Relaxed structures: I-43d Cu15Si4(100) on Cmcm SnSe(010)

1 cell of Cu15Si4(100) on 5 of SnSe(010), with [001] along [10-2]; the film is strained by −0.8% and −1.4% in the plane and +1.4% along its normal. The learned potential PET-MAD placed the film on the substrate, for up to three pairs of terminations. DFT then relaxed up to 6 Å on each side of the interface, with the rest of the substrate held and the rest of the film rigid, and the same atoms of each slab alone.

The interface (75 Cu, 40 Se, 20 Si and 40 Sn atoms), relaxed in r2SCAN+rVV10:
175
Lattice="-8.4568 4.2553 0 -4.2284 -8.5105 0 0 0 48" pbc="T T F"
Sn -11.764 -4.422 6.999
Sn -7.536 -4.422 6.999
Sn -3.308 -4.422 6.999
Sn -7.536 -0.167 6.999
Sn -3.308 -0.167 6.999
Se -5.265 -6.454 7.245
Se -9.493 -2.199 7.245
Se -5.265 -2.199 7.245
Se -9.493 2.057 7.245
Se -5.265 2.057 7.245
Se -11.612 -4.332 9.7
Se -7.384 -4.332 9.7
Se -3.156 -4.332 9.7
Se -7.384 -0.076 9.7
Se -3.156 -0.076 9.7
Sn -5.438 -6.571 9.948
Sn -9.666 -2.316 9.948
Sn -5.438 -2.316 9.948
Sn -1.209 -2.316 9.948
Sn -5.438 1.94 9.948
Sn -7.4 -6.383 12.936
Sn -3.171 -6.383 12.936
Sn -7.4 -2.128 12.936
Sn -3.171 -2.128 12.936
Sn -7.4 2.128 12.936
Se -9.514 -4.255 13.182
Se -5.285 -4.255 13.182
Se -9.514 0 13.182
Se -5.285 0 13.182
Se -1.057 0 13.182
Se -7.4 -6.383 15.642
Se -3.171 -6.383 15.642
Se -7.4 -2.128 15.642
Se -3.171 -2.128 15.642
Se -7.4 2.128 15.642
Sn -9.514 -4.255 15.888
Sn -5.285 -4.255 15.888
Sn -9.514 0 15.888
Sn -5.285 0 15.888
Sn -1.057 0 15.888
Sn -11.628 -4.255 18.805
Sn -7.4 -4.255 18.805
Sn -3.171 -4.255 18.805
Sn -7.4 0 18.805
Sn -3.171 0 18.805
Se -5.285 -6.383 19.051
Se -9.514 -2.128 19.051
Se -5.285 -2.128 19.051
Se -1.057 -2.128 19.051
Se -5.286 2.128 19.051
Se -11.628 -4.255 21.511
Se -7.4 -4.255 21.511
Se -3.171 -4.255 21.511
Se -7.4 0 21.511
Se -3.171 0 21.511
Sn -5.285 -6.383 21.757
Sn -9.514 -2.128 21.757
Sn -5.285 -2.128 21.757
Sn -1.057 -2.128 21.757
Sn -5.286 2.128 21.757
Sn -3.264 1.393 24.276
Sn -3.334 -2.709 24.516
Sn -11.624 -2.722 24.619
Sn -7.262 1.595 24.683
Sn -7.377 -2.694 24.769
Se -9.445 -0.236 24.819
Se -1.076 -0.245 24.807
Se -5.327 -4.564 25.021
Se -9.471 -4.529 24.991
Se -5.208 -0.234 25.071
Se -3.045 -2.412 27.242
Se -11.609 -2.382 27.459
Sn -9.646 -0.245 27.476
Se -7.44 1.952 27.475
Se -7.367 -2.409 27.587
Sn -1.059 -0.38 27.615
Sn -9.52 -4.809 27.826
Sn -5.508 -4.57 27.897
Se -7.535 -6.726 28.349
Sn -5.26 -0.563 28.545
Cu -3.786 -2.937 29.549
Cu -8.911 -2.743 29.502
Cu -3.561 -5.424 29.791
Si -11.58 -3.511 30.018
Cu -9.297 -0.248 29.993
Si -1.519 -2.218 30.169
Cu -7.622 2.576 30.175
Cu -1.097 0.093 30.345
Cu -6.351 -6.02 30.446
Cu -4.489 1.492 30.541
Cu -6.701 0.243 30.69
Cu -9.706 -4.7 30.824
Cu -3.394 -0.862 30.833
Cu -5.647 -1.916 30.925
Cu -7.353 -3.906 31.133
Si -4.962 -4.146 31.336
Cu -10.381 -2.127 31.434
Si -8.015 -1.599 31.474
Cu -2.573 -3.807 31.576
Cu -4.396 -6.585 31.848
Cu -8.635 1.028 31.969
Cu -11.736 -4.469 32.295
Si -2.519 0.943 32.263
Si -6.327 1.952 32.267
Cu -1.5 -1.241 32.388
Cu -4.741 0.083 32.623
Cu -8.371 -5.764 32.66
Cu -4.028 -2.342 32.948
Cu -8.961 -3.305 33.021
Cu -6.475 -2.763 33.108
Cu -6.046 -5.309 33.182
Cu -7.075 -0.293 33.302
Cu -9.481 -0.957 33.418
Cu -3.692 -4.701 33.501
Si -11.263 -2.657 33.849
Cu -5.03 -7.946 33.926
Si -1.822 -3.025 33.906
Cu -8.053 2.341 33.984
Cu -10.211 -4.95 34.287
Cu -2.904 -0.661 34.323
Cu -5.671 1.167 34.646
Cu -7.33 -6.781 34.659
Si -7.779 -4.407 34.722
Si -5.286 -1.256 34.717
Cu -7.54 -1.917 35.149
Cu -5.549 -3.744 35.15
Cu -4.585 -6.063 35.393
Cu -8.501 0.401 35.39
Cu -10.772 -0.703 35.521
Cu -9.68 -2.988 35.644
Cu -3.408 -2.674 35.646
Cu -11.98 -3.96 35.892
Cu -1.108 -1.703 35.892
Si -1.762 0.549 36.275
Si -7.096 2.3 36.272
Cu -8.934 -5.792 36.361
Cu -4.154 0.127 36.361
Cu -6.555 -5.537 36.72
Cu -6.535 -0.127 36.72
Si -4.251 -4.466 37.138
Cu -7.758 -3.45 37.059
Cu -5.328 -2.212 37.061
Si -8.837 -1.194 37.139
Cu -2.066 -3.663 37.601
Cu -11.026 -2.003 37.597
Cu -10.399 -4.416 37.747
Cu -2.689 -1.249 37.748
Cu -8.659 3.553 37.902
Cu -4.902 -6.759 38.019
Cu -8.191 1.1 38.014
Cu -3.065 1.103 38.358
Cu -5.797 1.744 38.355
Si -8.147 -5.176 38.725
Cu -5.997 -4.08 38.689
Cu -7.091 -1.586 38.69
Si -4.944 -0.485 38.723
Cu -3.971 -2.859 39.073
Cu -9.118 -2.805 39.07
Cu -3.759 -5.371 39.634
Si -11.612 -3.42 39.59
Si -1.476 -2.24 39.592
Cu -9.322 -0.288 39.637
Cu -1.184 0.173 39.945
Cu -7.671 2.674 39.943
Cu -6.309 -6.027 40.191
Cu -6.78 0.365 40.189
Cu -3.309 -0.861 40.349
Cu -4.432 1.424 40.349
Cu -9.779 -4.797 40.356
Cu -7.433 -3.798 40.71
Cu -5.651 -1.86 40.711
Cu -2.756 -3.665 41.023
Cu -10.329 -1.996 41.023
Si -5.103 -4.103 41.062
Si -7.984 -1.557 41.066

The strained slab of I-43d Cu15Si4(100) alone (75 Cu and 20 Si atoms), relaxed in r2SCAN+rVV10:
95
Lattice="-8.4568 4.2553 0 -4.2284 -8.5105 0 0 0 25.6" pbc="T T F"
Cu -3.726 -2.992 7.123
Cu -9.368 -2.69 7.122
Cu -3.567 -5.465 7.325
Si -11.535 -3.538 7.336
Si -1.559 -2.145 7.338
Cu -9.52 -0.216 7.325
Cu -1.113 0.178 7.698
Cu -7.751 2.647 7.696
Cu -6.45 -5.949 8.058
Cu -6.645 0.265 8.058
Cu -4.434 1.415 8.061
Cu -9.69 -4.858 8.158
Cu -3.403 -0.822 8.156
Cu -7.443 -3.801 8.358
Cu -5.65 -1.882 8.359
Si -5.006 -4.143 8.749
Si -8.087 -1.541 8.75
Cu -2.525 -3.68 9.075
Cu -10.567 -2.008 9.076
Cu -4.478 -6.649 9.313
Cu -8.616 0.969 9.316
Cu -11.625 -4.399 9.693
Cu -1.473 -1.285 9.694
Si -2.52 0.896 9.675
Si -6.345 1.931 9.675
Cu -8.366 -5.72 10.064
Cu -4.727 0.036 10.063
Cu -8.992 -3.313 10.367
Cu -4.099 -2.371 10.366
Cu -6.546 -2.842 10.473
Cu -6.047 -5.323 10.644
Cu -7.046 -0.361 10.642
Cu -3.681 -4.729 10.88
Cu -9.413 -0.954 10.879
Cu -5.037 -8.014 11.342
Si -1.814 -3.016 11.314
Si -11.28 -2.668 11.314
Cu -8.057 2.333 11.343
Cu -10.204 -4.97 11.701
Cu -2.89 -0.714 11.703
Cu -7.365 -6.821 12.046
Cu -5.727 1.136 12.046
Si -7.791 -4.41 12.126
Si -5.302 -1.274 12.125
Cu -5.552 -3.755 12.547
Cu -7.542 -1.928 12.546
Cu -4.588 -6.073 12.79
Cu -8.504 0.39 12.788
Cu -10.774 -0.714 12.918
Cu -9.682 -2.999 13.041
Cu -3.411 -2.685 13.043
Cu -11.983 -3.971 13.289
Cu -1.111 -1.714 13.289
Si -1.765 0.538 13.672
Si -7.099 2.29 13.669
Cu -8.937 -5.802 13.759
Cu -4.157 0.116 13.759
Cu -6.558 -5.547 14.117
Cu -6.538 -0.137 14.117
Si -4.254 -4.476 14.535
Cu -7.761 -3.46 14.456
Cu -5.331 -2.223 14.458
Si -8.84 -1.205 14.536
Cu -2.069 -3.674 14.999
Cu -11.029 -2.014 14.994
Cu -10.402 -4.426 15.145
Cu -2.692 -1.259 15.145
Cu -8.662 3.542 15.299
Cu -4.904 -6.77 15.416
Cu -8.194 1.09 15.412
Cu -3.068 1.093 15.756
Cu -5.8 1.734 15.753
Si -8.15 -5.186 16.122
Cu -6 -4.091 16.086
Cu -7.094 -1.597 16.087
Si -4.947 -0.495 16.121
Cu -3.974 -2.87 16.47
Cu -9.121 -2.815 16.467
Cu -3.762 -5.382 17.032
Si -11.615 -3.43 16.987
Si -1.479 -2.251 16.989
Cu -9.325 -0.298 17.034
Cu -1.187 0.163 17.343
Cu -7.674 2.663 17.34
Cu -6.312 -6.038 17.588
Cu -6.783 0.355 17.587
Cu -3.312 -0.872 17.746
Cu -4.435 1.414 17.747
Cu -9.782 -4.808 17.753
Cu -7.436 -3.808 18.107
Cu -5.654 -1.87 18.109
Cu -2.759 -3.676 18.42
Cu -10.332 -2.007 18.42
Si -5.106 -4.114 18.459
Si -7.987 -1.568 18.463

The interface (75 Cu, 40 Se, 20 Si and 40 Sn atoms), relaxed in r2SCAN+rVV10:
175
Lattice="-8.4568 4.2553 0 -4.2284 -8.5105 0 0 0 48" pbc="T T F"
Sn -11.764 -4.422 6.976
Sn -7.536 -4.422 6.976
Sn -3.308 -4.422 6.976
Sn -7.536 -0.167 6.976
Sn -3.308 -0.167 6.976
Se -5.265 -6.454 7.222
Se -9.493 -2.199 7.222
Se -5.265 -2.199 7.222
Se -9.493 2.057 7.222
Se -5.265 2.057 7.222
Se -11.612 -4.332 9.677
Se -7.384 -4.332 9.677
Se -3.156 -4.332 9.677
Se -7.384 -0.076 9.677
Se -3.156 -0.076 9.677
Sn -5.438 -6.571 9.925
Sn -9.666 -2.316 9.925
Sn -5.438 -2.316 9.925
Sn -1.209 -2.316 9.925
Sn -5.438 1.94 9.925
Sn -7.4 -6.383 12.913
Sn -3.171 -6.383 12.913
Sn -7.4 -2.128 12.913
Sn -3.171 -2.128 12.913
Sn -7.4 2.128 12.913
Se -9.514 -4.255 13.159
Se -5.285 -4.255 13.159
Se -9.514 0 13.159
Se -5.285 0 13.159
Se -1.057 0 13.159
Se -7.4 -6.383 15.619
Se -3.171 -6.383 15.619
Se -7.4 -2.128 15.619
Se -3.171 -2.128 15.619
Se -7.4 2.128 15.619
Sn -9.514 -4.255 15.865
Sn -5.285 -4.255 15.865
Sn -9.514 0 15.865
Sn -5.285 0 15.865
Sn -1.057 0 15.865
Sn -11.628 -4.255 18.782
Sn -7.4 -4.255 18.782
Sn -3.171 -4.255 18.782
Sn -7.4 0 18.782
Sn -3.171 0 18.782
Se -5.285 -6.383 19.028
Se -9.514 -2.128 19.028
Se -5.285 -2.128 19.028
Se -1.057 -2.128 19.028
Se -5.286 2.128 19.028
Se -11.628 -4.255 21.487
Se -7.4 -4.255 21.487
Se -3.171 -4.255 21.487
Se -7.4 0 21.487
Se -3.171 0 21.487
Sn -5.285 -6.383 21.733
Sn -9.514 -2.128 21.733
Sn -5.285 -2.128 21.733
Sn -1.057 -2.128 21.733
Sn -5.286 2.128 21.733
Sn -3.025 1.49 24.397
Sn -7.382 -2.541 24.599
Sn -7.443 1.574 24.622
Sn -11.737 -2.625 24.658
Se -5.243 -0.273 24.705
Se -9.571 -4.404 24.789
Sn -3.003 -2.603 24.815
Se -5.279 -4.414 24.903
Se -1.044 -0.274 24.994
Se -9.479 -0.252 25.061
Se -7.522 -6.566 27.107
Sn -9.58 -4.785 27.403
Se -11.65 -2.374 27.449
Se -7.267 1.734 27.417
Se -7.361 -2.245 27.535
Sn -5.188 -0.214 27.477
Sn -5.057 -4.552 27.597
Se -3.133 -2.545 27.861
Sn -9.652 -0.375 28.025
Sn -0.969 -0.017 28.501
Cu -6.485 -6.067 29.371
Cu -6.753 -3.611 29.602
Cu -9.358 -4.438 29.89
Si -7.07 -1.227 29.88
Cu -6.855 1.21 30.035
Si -4.497 1.755 30.031
Cu -4.872 -0.56 30.176
Cu -3.835 -2.953 30.26
Cu -1.479 -1.957 30.451
Cu -7.746 3.565 30.542
Cu -8.978 -0.065 30.655
Cu -2.599 0.388 30.695
Cu -4.568 -7.033 30.764
Cu -2.851 -5.075 30.934
Si -5.256 -4.812 31.185
Si -10.649 -3.096 31.313
Cu -8.319 -2.577 31.27
Cu -7.65 -5.183 31.438
Cu -5.819 -2.415 31.648
Cu -5.824 2.741 31.841
Si -3.454 -1.439 32.077
Si -8.102 1.837 32.138
Cu -6.951 -0.269 32.153
Cu -4.497 0.754 32.242
Cu -1.837 -3.245 32.509
Cu -1.248 -0.542 32.512
Cu -6.184 -6.642 32.792
Cu -3.737 -6.185 32.944
Cu -9.71 -1.422 32.869
Cu -11.593 -4.399 33.138
Cu -4.179 -3.643 33.06
Cu -6.515 -4.285 33.349
Cu -9.178 -3.773 33.269
Si -8.39 -5.966 33.749
Si -7.4 -2.073 33.697
Cu -5.171 -1.067 33.757
Cu -6.382 1.413 33.855
Cu -8.463 0.219 34.158
Cu -3.088 0.189 34.17
Cu -2.853 -2.199 34.509
Cu -8.723 2.622 34.501
Si -4.921 -7.718 34.569
Si -2.43 -4.571 34.576
Cu -4.654 -5.243 35.011
Cu -11.117 -2.807 34.982
Cu -10.151 -5.136 35.241
Cu -5.61 -2.927 35.239
Cu -7.881 -4.031 35.369
Cu -6.788 -6.317 35.492
Cu -8.973 -1.747 35.494
Cu -6.674 -0.776 35.74
Cu -4.861 1.222 35.74
Si -4.214 -1.02 36.109
Cu -1.826 -0.588 36.198
Cu -9.735 1.07 36.212
Si -7.321 1.5 36.154
Cu -3.671 -3.48 36.587
Cu -7.903 3.892 36.559
Cu -4.877 -6.775 36.933
Si -9.821 -3.525 36.948
Cu -10.912 -1.301 36.907
Si -5.97 -4.514 36.997
Cu -8.192 -5.439 37.324
Cu -7.658 -2.739 37.474
Cu -8.274 -0.317 37.58
Cu -3.299 0.731 37.63
Cu -5.344 -2.176 37.826
Cu -5.828 0.32 37.785
Cu -6.293 2.774 38.006
Cu -2.926 -1.618 38.148
Cu -8.653 2.021 38.234
Cu -11.529 -3.25 38.544
Si -1.054 0.001 38.55
Cu -4.212 -4.976 38.558
Si -2.082 -3.828 38.565
Cu -6.326 -6.052 38.91
Cu -9.592 -1.847 38.954
Cu -8.992 -4.2 39.197
Cu -6.413 -3.517 39.542
Si -7.07 -1.25 39.453
Si -4.487 1.799 39.48
Cu -4.76 -0.662 39.758
Cu -6.728 1.137 39.93
Cu -3.925 -2.984 40.006
Cu -1.686 -1.921 40.197
Cu -8.889 0.147 40.208
Cu -2.646 0.412 40.202
Cu -7.889 3.382 40.169
Cu -4.564 -7.052 40.467
Cu -2.769 -5.194 40.609
Cu -7.429 -5.258 40.941
Si -5.106 -4.849 40.94
Si -10.693 -3.233 40.86
Cu -8.368 -2.654 40.923
Cu -9.894 -5.413 41.081

The strained slab of I-43d Cu15Si4(100) alone (75 Cu and 20 Si atoms), relaxed in r2SCAN+rVV10:
95
Lattice="-8.4568 4.2553 0 -4.2284 -8.5105 0 0 0 25.6" pbc="T T F"
Cu -6.521 -6.045 7.067
Cu -9.345 -4.597 7.238
Cu -6.607 -3.546 7.214
Si -7.093 -1.228 7.193
Si -4.443 1.624 7.256
Cu -6.721 1.103 7.557
Cu -4.879 -0.711 7.656
Cu -3.865 -3.038 7.965
Cu -1.545 -2.028 7.965
Cu -2.57 0.248 8.011
Cu -7.804 3.476 7.953
Cu -8.945 -0.045 8.128
Cu -4.569 -7.132 8.22
Cu -2.796 -5.16 8.37
Cu -8.411 -2.56 8.57
Si -5.217 -4.882 8.655
Si -10.662 -3.196 8.678
Cu -7.731 -5.127 8.932
Cu -5.837 2.732 9.237
Cu -5.899 -2.44 9.258
Si -3.46 -1.418 9.586
Cu -6.974 -0.33 9.594
Cu -4.475 0.781 9.584
Si -8.104 1.807 9.578
Cu -1.228 -0.547 9.922
Cu -1.85 -3.318 9.972
Cu -6.219 -6.69 10.128
Cu -9.711 -1.478 10.313
Cu -3.757 -6.208 10.383
Cu -4.186 -3.678 10.538
Cu -11.59 -4.412 10.567
Cu -9.173 -3.801 10.671
Cu -6.501 -4.369 10.839
Si -8.4 -5.995 11.187
Si -7.411 -2.11 11.162
Cu -5.174 -1.014 11.229
Cu -6.383 1.405 11.26
Cu -8.464 0.204 11.592
Cu -3.089 0.195 11.581
Cu -2.855 -2.206 11.949
Cu -8.72 2.618 11.939
Si -4.938 -7.726 11.993
Si -2.431 -4.597 12.03
Cu -11.124 -2.822 12.412
Cu -4.649 -5.262 12.47
Cu -10.165 -5.145 12.675
Cu -5.624 -2.936 12.673
Cu -7.894 -4.04 12.803
Cu -6.802 -6.326 12.926
Cu -8.987 -1.756 12.928
Cu -6.687 -0.785 13.174
Cu -4.874 1.213 13.174
Si -4.228 -1.029 13.543
Cu -1.84 -0.597 13.632
Cu -9.749 1.061 13.646
Si -7.335 1.491 13.588
Cu -3.685 -3.489 14.021
Cu -7.917 3.883 13.994
Cu -10.925 -1.31 14.341
Cu -4.89 -6.784 14.367
Si -5.983 -4.523 14.431
Si -9.835 -3.534 14.382
Cu -8.205 -5.448 14.758
Cu -7.671 -2.748 14.909
Cu -8.287 -0.326 15.015
Cu -3.312 0.722 15.064
Cu -5.842 0.311 15.22
Cu -5.358 -2.185 15.261
Cu -6.306 2.765 15.44
Cu -2.94 -1.627 15.582
Cu -8.667 2.012 15.668
Cu -4.226 -4.985 15.992
Si -2.096 -3.837 15.999
Cu -11.542 -3.259 15.978
Si -1.067 -0.008 15.984
Cu -6.34 -6.061 16.344
Cu -9.606 -1.856 16.388
Cu -9.006 -4.209 16.631
Si -7.083 -1.259 16.887
Si -4.501 1.79 16.914
Cu -6.427 -3.526 16.976
Cu -4.774 -0.671 17.192
Cu -3.939 -2.993 17.44
Cu -6.742 1.128 17.364
Cu -1.7 -1.93 17.631
Cu -8.903 0.138 17.642
Cu -2.66 0.403 17.636
Cu -7.903 3.373 17.603
Cu -4.578 -7.061 17.901
Cu -2.783 -5.203 18.043
Si -10.706 -3.242 18.294
Cu -7.443 -5.267 18.375
Si -5.12 -4.858 18.374
Cu -8.382 -2.663 18.357
Cu -9.908 -5.422 18.515

The interface (75 Cu, 40 Se, 20 Si and 40 Sn atoms), relaxed in r2SCAN+rVV10:
175
Lattice="-8.4568 4.2553 0 -4.2284 -8.5105 0 0 0 48" pbc="T T F"
Sn -11.764 -4.422 6.984
Sn -7.536 -4.422 6.984
Sn -3.308 -4.422 6.984
Sn -7.536 -0.167 6.984
Sn -3.308 -0.167 6.984
Se -5.265 -6.454 7.23
Se -9.493 -2.199 7.23
Se -5.265 -2.199 7.23
Se -9.493 2.057 7.23
Se -5.265 2.057 7.23
Se -11.612 -4.332 9.685
Se -7.384 -4.332 9.685
Se -3.156 -4.332 9.685
Se -7.384 -0.076 9.685
Se -3.156 -0.076 9.685
Sn -5.438 -6.571 9.933
Sn -9.666 -2.316 9.933
Sn -5.438 -2.316 9.933
Sn -1.209 -2.316 9.933
Sn -5.438 1.94 9.933
Sn -7.4 -6.383 12.921
Sn -3.171 -6.383 12.921
Sn -7.4 -2.128 12.921
Sn -3.171 -2.128 12.921
Sn -7.4 2.128 12.921
Se -9.514 -4.255 13.167
Se -5.285 -4.255 13.167
Se -9.514 0 13.167
Se -5.285 0 13.167
Se -1.057 0 13.167
Se -7.4 -6.383 15.627
Se -3.171 -6.383 15.627
Se -7.4 -2.128 15.627
Se -3.171 -2.128 15.627
Se -7.4 2.128 15.627
Sn -9.514 -4.255 15.873
Sn -5.285 -4.255 15.873
Sn -9.514 0 15.873
Sn -5.285 0 15.873
Sn -1.057 0 15.873
Sn -11.628 -4.255 18.79
Sn -7.4 -4.255 18.79
Sn -3.171 -4.255 18.79
Sn -7.4 0 18.79
Sn -3.171 0 18.79
Se -5.285 -6.383 19.036
Se -9.514 -2.128 19.036
Se -5.285 -2.128 19.036
Se -1.057 -2.128 19.036
Se -5.286 2.128 19.036
Se -11.628 -4.255 21.496
Se -7.4 -4.255 21.496
Se -3.171 -4.255 21.496
Se -7.4 0 21.496
Se -3.171 0 21.496
Sn -5.285 -6.383 21.742
Sn -9.514 -2.128 21.742
Sn -5.285 -2.128 21.742
Sn -1.057 -2.128 21.742
Sn -5.286 2.128 21.742
Sn -7.381 -1.651 24.442
Sn -7.269 -5.919 24.635
Sn -2.991 -1.762 24.643
Sn -7.372 2.646 24.625
Se -5.217 0.182 24.692
Sn -3.104 -5.994 24.803
Se -9.457 -4.089 24.827
Se -5.196 -4.097 24.993
Se -9.5 0.17 25.045
Se -1.028 0.177 25.083
Se -7.301 -1.928 27.119
Sn -5.098 0.266 27.333
Se -3.169 -1.896 27.438
Se -7.328 -6.279 27.458
Se -7.409 2.326 27.464
Se -3.141 -6.215 27.626
Sn -9.53 -3.861 27.649
Sn -5.196 -3.788 27.758
Sn -9.329 0.273 27.906
Sn -0.988 0.278 27.969
Cu -7.723 -5.177 29.596
Cu -6.317 2.509 29.66
Si -8.207 -2.767 29.907
Si -5.713 0.142 29.907
Cu -5.967 -2.191 30.208
Cu -7.936 -0.4 30.231
Cu -4.971 -4.538 30.364
Cu -2.682 -3.394 30.4
Cu -8.906 1.979 30.482
Cu -10.131 -1.533 30.567
Cu -3.742 -1.038 30.618
Cu -1.44 -0.097 30.71
Cu -3.964 -6.687 30.769
Si -6.352 -6.386 31.216
Cu -9.409 -4.336 31.22
Cu -4.449 1.604 31.152
Si -11.747 -4.68 31.258
Cu -6.999 -3.95 31.684
Cu -6.884 1.325 31.774
Si -4.591 -2.939 32.091
Si -9.266 0.325 32.147
Cu -8.21 -1.87 32.176
Cu -5.663 -0.753 32.192
Cu -3.037 -4.812 32.382
Cu -2.372 -2.03 32.417
Cu -10.778 -2.93 32.711
Cu -3.05 0.355 32.744
Cu -4.811 -7.677 32.875
Cu -5.366 -5.166 33.059
Cu -8.513 2.598 33.088
Cu -7.763 -5.828 33.229
Cu -10.374 -5.265 33.3
Si -8.559 -3.626 33.692
Cu -6.317 -2.559 33.746
Si -5.305 1.025 33.691
Cu -7.535 -0.09 33.776
Cu -9.652 -1.276 34.118
Cu -4.221 -1.327 34.122
Si -3.566 -6.12 34.51
Cu -3.983 -3.73 34.451
Si -1.843 -0.737 34.523
Cu -9.868 1.124 34.464
Cu -5.817 -6.783 34.923
Cu -12.287 -4.323 34.952
Cu -6.771 -4.455 35.194
Cu -7.084 1.848 35.196
Cu -9.042 -5.559 35.324
Cu -10.135 -3.274 35.449
Cu -3.721 0.667 35.447
Cu -7.835 -2.304 35.695
Cu -6.022 -0.306 35.695
Si -5.375 -2.563 36.088
Si -8.481 -0.046 36.088
Cu -2.427 -4.738 36.165
Cu -2.972 -2.129 36.166
Cu -4.815 -4.991 36.53
Cu -9.04 2.384 36.534
Cu -3.611 -7.078 36.876
Si -7.102 -6.062 36.905
Si -10.981 -5.055 36.908
Cu -1.787 0.216 36.874
Cu -8.809 -4.178 37.347
Cu -5.044 1.571 37.348
Cu -9.389 -1.795 37.586
Cu -4.466 -0.814 37.584
Cu -6.927 -1.308 37.763
Cu -6.461 -3.761 37.856
Cu -7.391 1.146 37.85
Cu -4.055 -3.145 38.143
Cu -9.801 0.539 38.141
Cu -5.385 -6.421 38.523
Si -3.206 -5.357 38.517
Si -2.193 -1.505 38.519
Cu -8.473 3.822 38.524
Cu -10.687 -3.389 38.903
Cu -3.163 0.776 38.902
Cu -7.766 -5.363 39.142
Cu -6.097 2.747 39.143
Si -8.228 -2.855 39.445
Si -5.628 0.247 39.444
Cu -5.957 -2.223 39.84
Cu -7.897 -0.386 39.837
Cu -4.901 -4.486 40.069
Cu -8.947 1.88 40.063
Cu -2.695 -3.432 40.163
Cu -10.041 -1.408 40.183
Cu -3.815 -1.2 40.187
Cu -3.91 -6.777 40.521
Cu -1.486 -0.087 40.525
Si -6.242 -6.332 40.867
Cu -9.518 -4.298 40.903
Cu -4.333 1.682 40.905
Si -7.611 3.724 40.867
Cu -7.071 -4.132 41.081
Cu -6.782 1.523 41.089

The strained slab of I-43d Cu15Si4(100) alone (75 Cu and 20 Si atoms), relaxed in r2SCAN+rVV10:
95
Lattice="-8.4568 4.2553 0 -4.2284 -8.5105 0 0 0 25.6" pbc="T T F"
Si -8.199 -2.725 7.103
Si -5.645 0.144 7.102
Cu -7.737 -5.072 7.181
Cu -6.11 2.488 7.178
Cu -5.959 -2.19 7.477
Cu -7.885 -0.394 7.479
Cu -4.966 -4.561 7.866
Cu -2.697 -3.417 7.87
Cu -8.883 1.976 7.864
Cu -10.105 -1.517 7.999
Cu -3.743 -1.063 8.004
Cu -3.933 -6.695 8.238
Cu -1.457 -0.145 8.24
Cu -9.481 -4.05 8.523
Cu -4.372 1.472 8.529
Si -6.324 -6.401 8.581
Si -11.752 -4.696 8.579
Cu -6.968 -3.857 9.126
Cu -6.882 1.277 9.126
Si -4.596 -2.909 9.475
Cu -8.154 -1.82 9.493
Cu -5.701 -0.763 9.491
Si -9.253 0.328 9.475
Cu -3.026 -4.82 9.826
Cu -2.367 -2.02 9.831
Cu -10.814 -2.953 10.196
Cu -3.032 0.37 10.196
Cu -4.809 -7.673 10.306
Cu -5.369 -5.171 10.459
Cu -8.479 2.591 10.46
Cu -7.762 -5.805 10.584
Cu -10.312 -5.289 10.581
Si -8.547 -3.594 11.052
Cu -6.317 -2.504 11.147
Cu -7.533 -0.076 11.147
Si -5.302 1.011 11.051
Cu -9.617 -1.273 11.485
Cu -4.233 -1.307 11.485
Cu -3.988 -3.707 11.837
Cu -9.857 1.127 11.84
Si -3.572 -6.097 11.921
Si -1.82 -0.74 11.922
Cu -5.815 -6.766 12.328
Cu -12.263 -4.325 12.331
Cu -6.768 -4.441 12.566
Cu -7.08 1.861 12.568
Cu -9.039 -5.545 12.696
Cu -10.131 -3.261 12.821
Cu -3.718 0.68 12.82
Cu -7.832 -2.29 13.067
Cu -6.019 -0.292 13.067
Cu -2.424 -4.724 13.537
Si -5.372 -2.55 13.46
Cu -2.969 -2.116 13.538
Si -8.477 -0.032 13.46
Cu -4.812 -4.978 13.902
Cu -9.037 2.397 13.906
Cu -3.608 -7.065 14.248
Cu -1.784 0.229 14.246
Si -7.099 -6.048 14.277
Si -10.978 -5.041 14.28
Cu -8.806 -4.165 14.72
Cu -5.041 1.585 14.72
Cu -9.386 -1.781 14.958
Cu -4.463 -0.8 14.957
Cu -6.924 -1.295 15.135
Cu -6.458 -3.747 15.228
Cu -7.388 1.16 15.222
Cu -4.052 -3.132 15.515
Cu -9.797 0.552 15.513
Cu -5.382 -6.408 15.896
Si -3.202 -5.344 15.89
Si -2.19 -1.491 15.891
Cu -8.47 3.835 15.896
Cu -10.684 -3.375 16.275
Cu -3.159 0.789 16.274
Cu -7.763 -5.35 16.514
Cu -6.094 2.761 16.515
Si -8.225 -2.841 16.817
Si -5.624 0.261 16.816
Cu -5.953 -2.21 17.212
Cu -7.894 -0.373 17.21
Cu -4.898 -4.473 17.441
Cu -8.944 1.894 17.435
Cu -2.692 -3.418 17.536
Cu -10.037 -1.394 17.555
Cu -3.812 -1.187 17.559
Cu -3.907 -6.763 17.893
Cu -1.482 -0.073 17.897
Si -6.238 -6.319 18.24
Si -7.608 3.738 18.239
Cu -9.515 -4.285 18.275
Cu -4.33 1.695 18.277
Cu -7.067 -4.119 18.454
Cu -6.779 1.537 18.461
